Relaxed structures from a DFT study of these cases:
- W in place of one Ru atom in the top plane of the Ru(0001) surface
- W in place of one Ru atom 2.1 Å below the Ru(0001) surface
- W in place of one Ru atom 4.2 Å below the Ru(0001) surface

They can include metastable forms, forms that only their symmetry keeps from distorting, and reference structures, such as a clean host or a free molecule. Many lattices were held, and may come from another functional. Learned potentials proposed many of the starting structures, and made any amorphous part.

A slab (53 Ru and 1 W atoms), relaxed in rev-vdW-DF2 with the first 18 atoms held:
54
Lattice="8.127 0 0 -4.0635 7.0382 0 0 0 24.2" pbc="T T F"
Ru 0 1.564 5.5
Ru 2.709 1.564 5.5
Ru 5.418 1.564 5.5
Ru -1.355 3.91 5.5
Ru 1.354 3.91 5.5
Ru 4.064 3.91 5.5
Ru -2.709 6.256 5.5
Ru 0 6.256 5.5
Ru 2.709 6.256 5.5
Ru 1.355 0.782 7.637
Ru 4.064 0.782 7.637
Ru 6.772 0.782 7.637
Ru 0 3.128 7.637
Ru 2.709 3.128 7.637
Ru 5.418 3.128 7.637
Ru -1.355 5.474 7.637
Ru 1.355 5.474 7.637
Ru 4.064 5.474 7.637
Ru -0.001 1.564 9.753
Ru 2.71 1.564 9.753
Ru 5.418 1.563 9.752
Ru -1.354 3.91 9.752
Ru 1.355 3.908 9.754
Ru 4.063 3.91 9.752
Ru -2.709 6.254 9.753
Ru 0 6.256 9.754
Ru 2.71 6.256 9.754
Ru 1.356 0.781 11.929
Ru 4.06 0.782 11.919
Ru 6.779 0.782 11.919
Ru 0.002 3.121 11.919
Ru 2.709 3.121 11.919
Ru 5.419 3.127 11.932
Ru -1.357 5.476 11.919
Ru 1.356 5.472 11.928
Ru 4.069 5.477 11.919
Ru 0.005 1.559 14.075
Ru 2.709 1.559 14.075
Ru 5.42 1.565 14.062
Ru -1.356 3.905 14.062
Ru 1.357 3.909 14.058
Ru 4.069 3.905 14.062
Ru -2.707 6.257 14.075
Ru 0.004 6.252 14.057
Ru 2.709 6.252 14.057
Ru 1.357 0.779 16.14
Ru 4.055 0.773 16.13
Ru 6.786 0.773 16.129
Ru 0.013 3.119 16.129
Ru 2.701 3.12 16.13
W 5.421 3.125 16.13
Ru -1.352 5.483 16.13
Ru 1.357 5.471 16.11
Ru 4.066 5.483 16.129

A slab (53 Ru and 1 W atoms), relaxed in rev-vdW-DF2 with the first 18 atoms held:
54
Lattice="8.127 0 0 -4.0635 7.0382 0 0 0 24.2" pbc="T T F"
Ru 0 1.564 5.5
Ru 2.709 1.564 5.5
Ru 5.418 1.564 5.5
Ru -1.355 3.91 5.5
Ru 1.354 3.91 5.5
Ru 4.064 3.91 5.5
Ru -2.709 6.256 5.5
Ru 0 6.256 5.5
Ru 2.709 6.256 5.5
Ru 1.355 0.782 7.637
Ru 4.064 0.782 7.637
Ru 6.772 0.782 7.637
Ru 0 3.128 7.637
Ru 2.709 3.128 7.637
Ru 5.418 3.128 7.637
Ru -1.355 5.474 7.637
Ru 1.355 5.474 7.637
Ru 4.064 5.474 7.637
Ru 0.001 1.567 9.747
Ru 2.707 1.567 9.747
Ru -1.351 3.909 9.747
Ru 4.059 3.909 9.747
Ru 0.002 6.253 9.747
Ru 2.707 6.253 9.747
Ru 5.418 1.564 9.769
Ru 1.354 3.91 9.757
Ru -2.709 6.256 9.753
Ru 1.355 0.781 11.93
Ru 4.056 0.778 11.917
Ru 6.78 0.778 11.917
Ru -0.005 3.125 11.929
Ru 2.714 3.125 11.929
Ru 5.418 3.136 11.917
Ru -1.355 5.474 11.93
Ru 1.355 5.48 11.929
Ru 4.064 5.474 11.93
Ru 0.002 1.568 14.072
Ru 2.707 1.568 14.072
W 5.418 1.564 14.101
Ru -1.349 3.909 14.072
Ru 1.354 3.91 14.058
Ru 4.058 3.909 14.072
Ru -2.709 6.255 14.066
Ru 0.003 6.252 14.072
Ru 2.706 6.251 14.072
Ru 1.355 0.786 16.122
Ru 0.004 3.13 16.128
Ru 2.705 3.13 16.127
Ru -1.35 5.471 16.122
Ru 1.355 5.469 16.127
Ru 4.059 5.471 16.122
Ru 4.059 0.778 16.155
Ru 6.778 0.778 16.155
Ru 5.418 3.133 16.155

A slab (53 Ru and 1 W atoms), relaxed in rev-vdW-DF2 with the first 18 atoms held:
54
Lattice="8.127 0 0 -4.0635 7.0382 0 0 0 24.2" pbc="T T F"
Ru 0 1.564 5.5
Ru 2.709 1.564 5.5
Ru 5.418 1.564 5.5
Ru -1.355 3.91 5.5
Ru 1.354 3.91 5.5
Ru 4.064 3.91 5.5
Ru -2.709 6.256 5.5
Ru 0 6.256 5.5
Ru 2.709 6.256 5.5
Ru 1.355 0.782 7.637
Ru 4.064 0.782 7.637
Ru 6.772 0.782 7.637
Ru 0 3.128 7.637
Ru 2.709 3.128 7.637
Ru 5.418 3.128 7.637
Ru -1.355 5.474 7.637
Ru 1.355 5.474 7.637
Ru 4.064 5.474 7.637
Ru 0.001 1.565 9.759
Ru 2.708 1.56 9.75
Ru 5.416 1.565 9.759
Ru -1.355 3.911 9.758
Ru 1.35 3.912 9.75
Ru 4.067 3.912 9.75
Ru -2.709 6.256 9.758
Ru -0.001 6.256 9.758
Ru 2.709 6.254 9.759
Ru 1.346 0.778 11.938
Ru 4.07 0.778 11.939
Ru 6.771 0.782 11.932
Ru -0.009 3.124 11.938
W 2.708 3.128 11.935
Ru 5.425 3.124 11.939
Ru -1.356 5.474 11.938
Ru 1.353 5.483 11.939
Ru 4.062 5.483 11.939
Ru -0.005 1.563 14.076
Ru 2.707 1.562 14.086
Ru 5.419 1.563 14.076
Ru -1.356 3.913 14.084
Ru 1.351 3.911 14.085
Ru 4.064 3.911 14.086
Ru -2.709 6.255 14.084
Ru -0.004 6.256 14.084
Ru 2.707 6.26 14.076
Ru 1.345 0.778 16.143
Ru 4.07 0.778 16.143
Ru 6.771 0.782 16.138
Ru -0.009 3.124 16.143
Ru 2.708 3.129 16.133
Ru 5.424 3.124 16.143
Ru -1.356 5.475 16.137
Ru 1.353 5.484 16.143
Ru 4.062 5.484 16.143
